Relaxed crystal structures

Ir2MoO6 (P42/mnm), relaxed in r2SCAN:
{"group": "P4_2/mnm", "cell": {"a": 4.546, "c": 9.467}, "sites": [["Mo", "2a", 0, 0, 0], ["Ir", "4e", 0, 0, 0.3325], ["O", "4f", 0.306, 0.306, 0], ["O", "8j", 0.3074, 0.3074, 0.3357]]}

Pt2MoO7 (P21/c), relaxed in r2SCAN:
{"group": "P2_1/n", "cell": {"a": 5.397, "b": 4.687, "c": 17.461, "beta": 93.27}, "sites": [["Pt", "4e", 0.0061, 0.238, 0.2492], ["Pt", "4e", 0.8037, 0.739, 0.1075], ["Mo", "4e", 0.3002, 0.229, 0.0906], ["O", "4e", 0.824, 0.8795, 0.2145], ["O", "4e", 0.314, 0.0795, 0.2079], ["O", "4e", 0.0141, 0.4095, 0.1442], ["O", "4e", 0.4953, 0.5637, 0.145], ["O", "4e", 0.1018, 0.9287, 0.0713], ["O", "4e", 0.5923, 0.0614, 0.077], ["O", "4e", 0.249, 0.4109, 0.0012]]}

Pt2MoO7 (P21/c), relaxed in PBEsol:
{"group": "P2_1/n", "cell": {"a": 5.382, "b": 4.673, "c": 17.408, "beta": 93.42}, "sites": [["Pt", "4e", 0.0054, 0.2385, 0.2493], ["Pt", "4e", 0.8045, 0.7392, 0.1074], ["Mo", "4e", 0.3004, 0.2301, 0.0912], ["O", "4e", 0.8262, 0.8774, 0.2152], ["O", "4e", 0.3144, 0.081, 0.2081], ["O", "4e", 0.0142, 0.4093, 0.1443], ["O", "4e", 0.4954, 0.5649, 0.1449], ["O", "4e", 0.1012, 0.9277, 0.0711], ["O", "4e", 0.593, 0.0604, 0.0773], ["O", "4e", 0.2488, 0.4104, 0.0008]]}

PtMoO5 (P21/c), relaxed in r2SCAN:
{"group": "P2_1/c", "cell": {"a": 5.32, "b": 4.731, "c": 12.719, "beta": 103.04}, "sites": [["Pt", "4e", 0.8588, 0.7448, 0.153], ["Mo", "4e", 0.3554, 0.244, 0.1259], ["O", "4e", 0.0762, 0.4044, 0.1994], ["O", "4e", 0.5585, 0.5694, 0.2014], ["O", "4e", 0.1452, 0.9397, 0.1069], ["O", "4e", 0.6379, 0.0701, 0.1062], ["O", "4e", 0.247, 0.4104, -0.0022]]}

Au2MoO6 (P42/mnm), relaxed in r2SCAN:
{"group": "P4_2/mnm", "cell": {"a": 5.032, "c": 9.128}, "sites": [["Mo", "2a", 0, 0, 0], ["Au", "4e", 0, 0, 0.3352], ["O", "4f", 0.2943, 0.2943, 0], ["O", "8j", 0.3304, 0.3304, 0.3408]]}

Pt2MoO7 (P21/c), relaxed in r2SCAN:
{"group": "P2_1/n", "cell": {"a": 5.565, "b": 17.573, "c": 4.517, "beta": 90.35}, "sites": [["Pt", "4e", 0.9705, 0.2491, 0.2479], ["Pt", "4e", 0.77, 0.1058, 0.7507], ["Mo", "4e", 0.2687, 0.0894, 0.2417], ["O", "4e", 0.7209, 0.2006, 0.9932], ["O", "4e", 0.2338, 0.2006, 0.0243], ["O", "4e", 1.0041, 0.1485, 0.4559], ["O", "4e", 0.4812, 0.1491, 0.5433], ["O", "4e", 0.0526, 0.0666, 0.9616], ["O", "4e", 0.5365, 0.0706, 0.0402], ["O", "4e", 0.2474, 0.0008, 0.44]]}

Pt2MoO7 (P-1), relaxed in r2SCAN:
{"group": "P-1", "cell": {"a": 5.409, "b": 4.688, "c": 8.986, "alpha": 75.46, "beta": 93.3, "gamma": 90.36}, "sites": [["Pt", "1b", 0, 0, 0.5], ["Pt", "1h", 0.5, 0.5, 0.5], ["Pt", "2i", 0.8043, 0.6373, 0.2132], ["Mo", "2i", 0.3018, 0.1399, 0.183], ["O", "2i", 0.8235, 0.6779, 0.4281], ["O", "2i", 0.3126, 0.8836, 0.4163], ["O", "2i", 0.012, 0.2719, 0.2879], ["O", "2i", 0.4966, 0.4258, 0.2892], ["O", "2i", 0.1028, 0.86, 0.1417], ["O", "2i", 0.5923, 0.9883, 0.1533], ["O", "2i", 0.2492, 0.4105, 0.0033]]}

Pt2MoO7 (C2), relaxed in r2SCAN:
{"group": "C2", "cell": {"a": 17.25, "b": 4.694, "c": 5.441, "beta": 93.82}, "sites": [["Pt", "4c", 0.2498, 0.2434, 0.7494], ["Pt", "4c", 0.1019, 0.738, 0.5463], ["Mo", "4c", 0.0957, 0.2231, 0.047], ["O", "4c", 0.2135, 0.8887, 0.5703], ["O", "4c", 0.2078, 0.0837, 0.0597], ["O", "4c", 0.1435, 0.4179, 0.7611], ["O", "4c", 0.144, 0.561, 0.2471], ["O", "4c", 0.0694, 0.9361, 0.841], ["O", "4c", 0.0763, 0.0519, 0.3264], ["O", "2a", 0, 0.413, 0], ["O", "2b", 0, 0.5428, 0.5]]}
